Relaxed structures: amorphous Ge38Sb7S55

A learned potential made each cell by melting and quenching, and DFT then relaxed it at 0 K.

A cell of the glass, with its volume free (Ge37S53Sb6), relaxed in r2SCAN+rVV10:
96
Lattice="13.3919 0 0 0 13.3919 0 0 0 13.3919" pbc="T T T"
Ge 1.918 4.746 0.324
S 3.955 9.271 0.303
Ge 10.552 3.926 0.401
Ge 5.184 11.155 0.426
S 11.199 7.896 0.665
S 5.182 3.293 0.925
Ge 7.18 3.001 1.864
Sb 6.103 6.301 1.862
Ge 12.191 0.591 2.013
S 10.314 12.502 1.993
S 0.943 8.067 2.065
Ge 2.7 9.522 2.119
S 1.91 11.618 2.117
S 7.324 8.377 2.422
S 2.383 5.019 2.487
S 5.714 11.627 2.581
Ge 3.837 3.341 2.754
S 7.93 4.835 2.804
S 11.925 5.598 2.845
Ge 10.147 7.117 2.765
S 10.731 2.284 2.923
S 7.185 1.13 3.036
Sb 12.631 9.839 3.081
S 3.152 1.277 3.189
Ge 9.354 0.62 3.298
Ge 5.92 9.638 3.574
S 3.828 8.877 3.973
S 0.094 3.238 4.369
S 11.014 8.633 4.374
S 12.922 13.12 4.482
S 4.932 3.74 4.636
Sb 1.781 11.989 4.566
Ge 12.245 5.05 4.945
S 0.699 9.891 5.055
Ge 4.097 1.681 5.266
S 9.526 13.052 5.346
S 7.092 10.09 5.475
S 8.535 6.45 5.567
Ge 0.016 1.535 5.81
S 8.702 3.168 5.879
Ge 2.008 4.994 5.968
S 0.137 6.408 6.084
S 5.234 7.055 6.182
Ge 10.14 4.904 6.307
Ge 6.186 0.867 6.499
Ge 9.028 8.677 6.527
Ge 9.721 1.375 6.737
Ge 2.21 1.701 6.943
Ge 5.687 9.201 7.344
S 11.793 1.901 7.387
Ge 6.989 6.095 7.433
Ge 3.265 6.689 7.461
S 2.646 8.929 7.635
S 5.036 12.484 7.576
S 1.541 3.634 7.866
S 5.366 2.614 7.966
S 12.481 8.996 8.11
S 10.156 11.349 8.151
S 10.402 5.687 8.365
S 7.59 8.114 8.455
S 8.549 1.035 8.674
Sb 2.831 13.189 8.718
Ge 7.386 3.659 8.756
Ge 1.047 8.64 9.137
S 4.378 6.347 9.412
Ge 8.593 12.281 9.458
Ge 11.393 10.182 9.627
S 0.788 6.52 9.819
Sb 6.058 11.384 9.788
Ge 10.683 3.936 9.875
Ge 4.205 1.819 9.999
S 0.103 0.047 10.565
Ge 11.23 1.073 10.551
Ge 2.681 5.442 10.588
S 1.562 10.131 10.734
Ge 1.868 3.009 10.771
S 6.258 4.04 10.773
S 10.176 8.869 10.933
Ge 13.068 11.331 10.994
Ge 12.932 4.085 11.183
Ge 5.784 0.229 11.321
S 9.588 12.617 11.496
S 9.869 5.298 11.636
Ge 7.784 4.706 12.162
S 11.873 2.336 12.565
S 6.997 10.705 12.601
S 3.143 6.269 12.665
S 4.231 12.953 12.928
Ge 7.695 13.066 12.968
S 2.182 2.677 13.105
S 7.208 6.637 13.098
Ge 0.055 7.874 13.103
Sb 10.228 10.003 13.122
S 12.506 11.033 13.148
S 8.347 2.737 13.312
S 13.153 5.386 13.288

A cell of the glass, with its volume free (Ge38S55Sb8), relaxed in r2SCAN+rVV10:
101
Lattice="13.6531 0 0 0 13.6531 0 0 0 13.6531" pbc="T T T"
Ge 13.533 0.348 0.046
S 7.379 7.598 0.062
S 10.934 9.209 0.245
S 8.09 11.387 0.169
Sb 5.535 5.993 0.568
S 3.269 9.697 0.72
Ge 5.694 1.353 0.865
Ge 7.586 4.317 1.016
Ge 11.061 7.055 0.997
S 2.051 0.255 1.068
S 11.247 3.492 1.138
S 2.074 6.293 1.397
Ge 9.429 10.262 1.534
S 4.322 3.119 1.607
S 10.07 0.379 1.798
Sb 1.326 8.633 1.83
Sb 4.522 11.462 1.836
Ge 12.232 1.605 2.203
Ge 2.539 2.025 2.373
S 0.808 3.4 2.581
S 12.919 11.717 2.584
S 6.476 0.28 2.72
Ge 10.702 12.038 2.658
S 6.04 9.738 2.928
S 5.4 6.354 3.017
Ge 10.914 4.482 3.158
Ge 12.327 6.66 3.206
Ge 3.207 6.333 3.315
Sb 8.445 8.62 3.39
Sb 8.24 4.065 3.574
Sb 8.478 1.146 3.815
S 2.198 11.377 4.06
S 2.282 8.213 4.199
S 3.463 1.359 4.313
S 11.068 8.273 4.408
S 11.566 2.763 4.558
S 10.374 12.156 4.903
S 2.919 4.956 5.035
Sb 13.323 11.379 4.963
Sb 0.325 3.254 5.086
Ge 5.746 3.731 5.095
Ge 5.461 10.189 5.067
Ge 8.769 10.598 5.199
Ge 2.33 13.346 5.21
S 0.166 0.132 5.456
S 13.236 5.546 5.725
S 6.975 11.798 5.69
S 6.412 8.175 5.92
S 6.634 1.697 6.011
Ge 1.608 6.632 6.182
Ge 3.123 10.451 6.172
Ge 10.899 7.596 6.711
S 3.495 12.674 6.934
S 6.056 5.012 7.086
S 9.399 4.035 7.296
S 13.085 8.481 7.3
S 9.457 9.736 7.27
S 9.43 0.406 7.498
Ge 8.107 2.216 7.579
Ge 7.366 8.928 7.751
S 12.814 2.388 7.876
S 3.505 2.704 8.214
S 3.852 7.402 8.191
S 12.692 11.873 8.202
Ge 11.043 3.429 8.692
Ge 0.457 4.244 8.711
S 6.067 10.491 8.68
Ge 5.412 3.755 8.767
Ge 13.347 9.894 8.973
Ge 6.544 12.973 9.165
S 7.601 7.392 9.349
S 6.98 2.335 9.51
S 12.048 5.296 9.456
S 1.862 10.277 9.516
Ge 10.066 0.297 9.632
Ge 5.422 7.01 9.75
Ge 2.689 8.265 9.908
Ge 12.22 13.001 10.089
S 1.989 13.614 10.07
Ge 2.858 1.981 10.233
S 10.139 2.383 10.472
S 5.14 5.007 10.635
S 1.197 6.883 10.726
S 12.176 9.343 10.838
S 8.397 12.98 10.82
S 0.941 3.103 10.879
S 5.09 12.246 10.882
Ge 6.287 10.265 11.041
Ge 0.244 0.841 11.209
S 4.501 8.388 11.35
S 9.562 5.571 11.531
S 4.387 2.109 11.765
Ge 9.117 10.747 11.842
Ge 11.642 4.573 11.875
Ge 11.729 11.421 11.918
Ge 0.248 8.295 12.351
Ge 4.112 13.622 12.888
S 0.046 11.748 13.073
S 12.714 6.422 13.156
S 7.44 2.406 13.535
Ge 9.035 6.01 13.631

A cell of the glass, with its volume free (Ge37S54Sb6), relaxed in r2SCAN+rVV10:
97
Lattice="13.3364 0 0 0 13.3364 0 0 0 13.3364" pbc="T T T"
S 1.495 7.654 0.041
Ge 3.905 7.477 0.245
S 8.715 1.401 0.937
Sb 10.054 7.461 0.927
S 2.506 2.351 1.033
S 10.645 11.534 0.969
Ge 0.467 5.756 1.062
Ge 0.06 9.226 1.1
S 10.881 4.054 1.349
S 6.346 9.647 1.268
Ge 8.612 12.592 1.345
Ge 3.462 4.315 1.575
Ge 8.78 5.096 1.75
S 3.409 11.566 1.699
Ge 10.929 1.668 1.811
S 12.231 7.392 2.227
S 5.446 4.068 2.526
S 0.46 13.197 2.585
Ge 5.2 1.703 2.829
S 2.213 5.7 2.755
Ge 4.991 10.486 2.827
Ge 1.637 1.764 2.997
S 0.785 9.694 3.313
Ge 10.738 10.738 3.291
Ge 1.875 11.643 3.302
S 13.26 3.136 3.368
S 9.098 9.078 3.554
S 9.128 12.473 3.614
S 4.433 8.621 3.917
S 5.804 12.196 4.013
Ge 9.427 5.576 4.2
Ge 9.977 2.082 4.252
S 3.296 1.834 4.44
Ge 7.434 1.756 4.687
Ge 0.875 7.658 4.954
Ge 9.934 7.81 5.233
S 7.41 5.608 5.303
S 10.621 4.034 5.419
Sb 4.047 5.377 5.383
Ge 7.688 11.267 5.383
S 2.337 11.785 5.414
S 11.487 0.911 5.697
Ge 12.997 3.066 5.661
Ge 12.121 10.866 5.788
S 11.986 8.468 6.018
Ge 4.394 12.702 6.024
Ge 4.081 8.965 6.147
Ge 6.988 3.611 6.212
S 1.716 5.296 6.311
S 7.428 0.267 6.532
S 1.902 8.814 6.736
S 4.871 3.67 6.947
S 8.408 8.12 6.916
S 4.927 7.082 7.018
S 10.086 11.381 6.986
S 5.222 10.609 7.052
S 1.687 0.912 7.918
Ge 11.203 1.155 7.993
S 0.079 11.232 8.031
S 8.196 3.357 8.158
Ge 9.332 9.669 8.213
Ge 8.692 1.151 8.302
S 11.607 3.329 8.511
Sb 2.141 6.171 8.634
Ge 13.237 13.334 8.917
S 5.106 1.047 9.115
S 13.067 6.172 9.225
S 10.881 8.554 9.325
Ge 3.073 0.252 9.6
S 2.184 3.84 9.565
S 7.76 10.463 9.617
S 3.17 11.367 9.611
Ge 12.319 10.209 9.697
Ge 0.007 4.044 9.798
Ge 8.568 5.272 9.953
Sb 6.004 7.678 10.127
S 6.161 5.13 10.307
S 8.32 0.524 10.43
S 0.527 9.141 10.818
S 11.178 11.72 10.856
Ge 6.167 0.848 11.081
S 3.969 8.188 11.288
S 2.401 1.069 11.513
S 9.053 3.692 11.601
Sb 0.134 13.27 11.617
Ge 8.505 9.85 11.69
Sb 1.924 10.968 11.688
S 12.895 3.415 11.91
S 7.685 7.747 11.978
S 11.231 6.598 12.229
S 5.395 12.385 12.266
Ge 10.967 4.424 12.429
Ge 10.902 9.905 12.503
S 5.716 2.324 12.649
Ge 6.236 4.62 12.7
S 3.738 5.156 12.839
Ge 7.079 11.268 13.21

A cell of the glass, with its volume free (Ge38S55Sb8), relaxed in r2SCAN+rVV10:
101
Lattice="13.6196 0 0 0 13.6196 0 0 0 13.6196" pbc="T T T"
S 4.256 8.709 0.441
Ge 2.624 10.204 0.498
Ge 1.871 0.018 0.575
Ge 8 8.917 0.824
Ge 11.93 11.497 0.88
S 10.625 13.587 0.928
S 7.169 13.472 1.211
S 13.233 2.618 1.334
Ge 6.808 3.728 1.388
S 8.976 3.142 1.564
Ge 5.795 9.627 1.819
S 3.168 3.737 2.041
S 6.338 5.814 2.068
Ge 11.517 6.891 2.153
S 9.14 10.572 2.178
Ge 3.831 0.136 2.275
Ge 12.091 1.001 2.282
Ge 5.687 12.132 2.283
Ge 4.984 2.372 2.408
S 2.329 10.807 2.656
S 9.364 6.782 2.79
S 13.422 12.854 2.764
Ge 8.821 13.059 2.785
S 1.894 7.213 3.039
S 12.807 5.365 3.105
S 12.199 8.882 3.075
Ge 9.414 3.095 3.763
Ge 2.938 8.995 3.804
S 5.156 8.721 3.958
S 11.273 1.876 4.157
Sb 5.031 5.809 4.166
Sb 9.985 9.394 4.204
S 6.523 12.055 4.398
S 3.23 13.555 4.474
S 4.771 3.137 4.598
Ge 9.332 5.421 4.644
Sb 0.054 7.027 4.728
S 7.958 1.888 4.942
S 10.787 11.714 4.985
Ge 13.27 11.846 4.97
Ge 2.384 2.164 5.087
Ge 5.342 0.008 5.675
S 2.143 9.495 5.826
S 13.496 0.395 5.944
S 10.941 6.105 6.036
S 0.863 4.81 6.084
Sb 7.183 5.788 6.102
Ge 6.564 3.047 6.382
Ge 12.056 4.095 6.619
S 4.188 11.977 7.234
S 3.162 1.989 7.267
S 3.801 6.433 7.299
Sb 4.081 9.068 7.282
S 10.446 9.019 7.399
Sb 9.972 11.396 7.425
S 10.278 1.14 7.527
Ge 12.341 0.295 7.835
Ge 1.698 5.846 7.873
Ge 2.233 0.086 8.11
S 0.518 7.636 8.395
S 12.165 11.789 8.445
Ge 8.435 8.382 8.505
S 12.12 4.99 8.795
S 6.911 0.134 8.994
Ge 2.253 8.823 9.24
Ge 5.111 12.44 9.211
S 13.551 1.479 9.298
S 8.281 3.489 9.308
Ge 9.891 1.992 9.601
Ge 5.46 2.036 9.682
S 2.109 4.521 9.696
Ge 12.054 3.087 9.897
S 8.782 10.25 10.003
S 3.703 0.27 10.144
Sb 4.345 5.766 10.053
S 1.455 10.718 10.078
S 5.057 10.477 10.261
Ge 8.963 6.959 10.634
S 12.181 8.702 10.749
S 3.138 7.697 10.972
Ge 6.991 9.782 11.193
S 9.67 0.573 11.278
Ge 0.406 5.778 11.324
Ge 8.956 4.481 11.382
S 6.818 7.555 11.4
Ge 7.504 13.438 11.48
Ge 13.579 10.152 11.693
S 12.698 3.774 11.9
S 6.057 1.777 12.027
S 12.684 12.065 12.321
S 2.275 1.982 12.523
Ge 6.742 3.901 12.534
S 4.622 4.961 12.533
Sb 10.409 8.517 12.454
Ge 13.444 1.652 12.837
S 3.148 12.029 13.005
S 7.36 10.765 13.118
S 1.384 5.579 13.448
Ge 2.778 3.921 13.507
S 0.809 9.059 13.462
S 11.567 6.596 13.597

A cell of the glass, with its volume free (Ge38S55Sb6), relaxed in r2SCAN+rVV10:
99
Lattice="13.6268 0 0 0 13.6268 0 0 0 13.6268" pbc="T T T"
S 8.142 1.767 0.238
S 9.221 11.334 0.34
Ge 10.311 0.799 0.371
Ge 2.811 8.904 0.374
S 11.773 6.288 0.616
Ge 10.384 4.478 0.754
S 4.145 7.359 1.147
Ge 8.522 9.249 1.324
Ge 6.984 12.424 1.29
Ge 7.946 3.946 1.558
S 3.405 1.244 1.671
S 1.159 3.706 1.836
S 12.926 9.379 1.81
Ge 3.516 3.611 1.926
Ge 1.464 9.77 2.223
Ge 10.527 11.785 2.209
S 6.526 10.267 2.346
Ge 1.103 1.283 2.504
S 11.289 3.665 2.717
S 2.123 11.856 2.816
Ge 5.132 0.199 2.887
S 8.498 13.047 3.134
S 9.801 9.736 3.315
S 6.226 2.122 3.487
S 8.792 6.204 3.503
S 5.59 5.69 3.88
Ge 10.63 5.194 4.206
Sb 0.463 4.06 4.277
S 1.767 8.823 4.257
Ge 7.899 10.866 4.254
Ge 3.894 4.081 4.45
Sb 4.869 8.039 4.492
S 12.178 6.798 4.58
Ge 8.008 1.263 4.743
S 1.663 1.933 4.75
S 2.239 5.612 4.79
Ge 2.32 10.907 4.843
Sb 12.588 11.62 4.795
S 11.931 0.361 4.886
Ge 4.423 13.367 5.313
Ge 7.485 5.728 5.43
S 7.14 8.21 5.832
S 4.309 11.088 5.753
S 10.036 3.974 5.962
S 6.656 13.295 6.047
S 0.91 11.768 6.296
S 11.114 10.605 6.533
S 3.898 7.638 6.741
Ge 12.479 6.82 6.821
Ge 12.678 1.082 6.901
Ge 4.109 3.238 6.877
Ge 3.3 0.844 7.331
S 6.339 2.997 7.269
Ge 11.799 3.39 7.251
Ge 9.788 12.526 7.262
S 13.481 4.875 7.376
S 0.196 8.445 7.367
Ge 5.837 8.066 7.724
S 10.468 6.943 7.833
Ge 6.412 0.886 7.981
Ge 1.011 0.43 8.285
S 11.41 0.079 8.45
S 3.351 4.782 8.538
Ge 12.193 9.738 8.548
S 6.808 6.36 8.821
S 5.684 9.887 8.917
S 4.698 13.543 8.895
S 8.212 0.978 9.224
S 10.68 3.478 9.22
S 9.412 11.17 9.202
Ge 10.919 5.648 9.61
Sb 13.497 11.993 9.645
S 0.717 2.197 9.741
Ge 5.098 5.368 9.907
Ge 3.122 2.651 9.998
S 1.986 10.664 9.977
Ge 8.523 12.728 10.475
S 12.85 6.126 10.635
S 5.895 3.449 10.67
Sb 7.193 9.466 10.841
S 9.535 6.248 11.285
S 4.14 6.595 11.451
S 6.79 11.802 11.549
S 10.211 0.222 11.607
S 3.003 0.113 11.808
Ge 9.23 2.489 11.767
Ge 2.348 11.626 11.91
Ge 1.094 1.465 12.133
S 2.505 3.459 12.118
S 11.461 9.24 12.105
Ge 11.464 6.982 12.173
S 1.249 8.095 12.599
Ge 5.777 7.401 12.95
S 11.324 2.836 13.04
Sb 5.105 3.367 13.092
S 3.978 10.571 13.084
Ge 13.345 9.576 13.232
S 0.475 11.676 13.226
S 6.805 5.171 13.456

A cell of the glass, with its volume free (Ge38S55Sb8), relaxed in r2SCAN+rVV10:
101
Lattice="13.6361 0 0 0 13.6361 0 0 0 13.6361" pbc="T T T"
Ge 8.005 8.345 0.165
S 5.503 0.196 0.393
S 8.217 6.123 0.417
Sb 4.968 10.562 0.426
Ge 9.318 12.726 0.377
Ge 3.994 5.926 0.478
S 2.442 8.406 0.663
S 5.078 3.694 0.793
S 12.433 7.571 0.777
S 11.043 11.312 0.788
S 1.73 4.966 1.286
Ge 7.301 11.644 1.276
Sb 7.824 2.189 1.424
S 2.254 12.6 1.442
Ge 11.863 5.604 1.647
S 9.863 0.78 1.738
Ge 2.989 2.925 1.921
S 8.226 9.529 2.037
Ge 0.655 7.926 2.057
Ge 9.471 5.686 2.256
Ge 4.516 0.505 2.545
Ge 0.117 13.294 2.507
S 13.472 9.965 2.731
S 5.73 6.6 2.856
Ge 5.73 8.899 2.928
S 0.622 1.89 3.155
S 8.712 3.804 3.154
S 6.755 1.223 3.44
Ge 12.123 2.723 3.524
Ge 1.447 5.905 3.463
S 5.085 11.995 3.579
S 12.784 5.208 3.681
Ge 7.422 12.565 3.676
S 9.199 7.098 4.003
S 3.05 9.307 4.29
Ge 1.117 10.32 4.478
S 4.669 3.896 4.64
S 11.499 13.317 4.574
S 1.405 12.577 4.673
Ge 6.028 5.677 4.845
Ge 11.594 8.234 5.134
S 6.279 9.378 5.188
S 10.12 10.015 5.527
Ge 4.35 10.813 5.639
Ge 10.012 1.18 5.673
Sb 8.569 5.492 5.855
S 11.753 2.872 5.998
Ge 13.231 13.275 5.95
S 1.645 2.971 6.204
S 0.139 9.454 6.321
Ge 5.629 7.511 6.444
Ge 5.087 3 6.635
S 7.434 12.498 6.811
S 4.397 0.881 6.855
Ge 13.508 1.864 7.092
S 7.252 2.629 7.093
S 11.215 6.934 7.11
Ge 12.925 11.302 7.351
S 7.616 7.098 7.494
Ge 10.581 10.51 7.614
Ge 6.439 0.617 7.745
S 3.979 8.277 7.679
S 10.316 0.544 8.057
Ge 2.257 3.793 8.208
S 4.395 4.46 8.174
Ge 9.071 12.31 8.372
S 0.907 5.504 8.726
Ge 10.807 8.34 8.779
S 0.77 11.629 9.003
S 10.976 4.413 9.272
S 5.264 11.101 9.499
Ge 13.594 1.633 9.682
S 2.204 2.137 9.679
Ge 5.14 8.628 9.697
S 12.845 8.318 9.811
Ge 13.206 4.143 9.949
S 6.519 0.627 9.985
Ge 13.205 10.414 10.416
Sb 10.131 2.175 10.472
Sb 8.755 7.613 10.477
S 8.081 3.591 10.551
S 3.029 9.285 10.704
Sb 7.593 12.158 10.688
S 11.359 11.636 10.779
Ge 9.675 5.101 11.109
S 2.814 13.002 11.272
Ge 4.152 11.179 11.503
S 3.498 5.77 11.811
S 13.162 5.354 11.881
S 9.206 0.091 12.007
Sb 1.795 7.45 12.07
S 9.541 9.029 12.315
S 0.388 10.46 12.505
Ge 4.799 2.097 12.675
S 10.361 3.557 12.764
Ge 12.357 11.91 12.78
S 13.231 0.317 13.039
S 5.925 8.485 13.005
Ge 1.86 13.62 13.194
S 2.405 2.168 13.282
Sb 12.799 3.706 13.634
